Relaxed crystal structures

Zn2AsI (I-42d), relaxed in r2SCAN:
{"group": "I-42d", "cell": {"a": 6.039, "c": 11.978}, "sites": [["Zn", "8d", 0.1745, 0.25, 0.125], ["As", "4a", 0, 0, 0], ["I", "4b", 0, 0, 0.5]]}

Zn2TeSe (I-42d), relaxed in r2SCAN:
{"group": "I-42d", "cell": {"a": 5.889, "c": 11.77}, "sites": [["Zn", "8d", 0.2262, 0.25, 0.125], ["Se", "4a", 0, 0, 0], ["Te", "4b", 0, 0, 0.5]]}

Cd2PI (I-42d), relaxed in r2SCAN:
{"group": "I-42d", "cell": {"a": 6.396, "c": 12.607}, "sites": [["Cd", "8d", 0.1625, 0.25, 0.125], ["P", "4a", 0, 0, 0], ["I", "4b", 0, 0, 0.5]]}

Cd2SbBr (I-42d), relaxed in r2SCAN:
{"group": "I-42d", "cell": {"a": 6.391, "c": 13.702}, "sites": [["Cd", "8d", 0.2207, 0.25, 0.125], ["Sb", "4a", 0, 0, 0], ["Br", "4b", 0, 0, 0.5]]}

Zn2SbI (I-42d), relaxed in r2SCAN:
{"group": "I-42d", "cell": {"a": 6.25, "c": 12.712}, "sites": [["Zn", "8d", 0.2013, 0.25, 0.125], ["Sb", "4a", 0, 0, 0], ["I", "4b", 0, 0, 0.5]]}
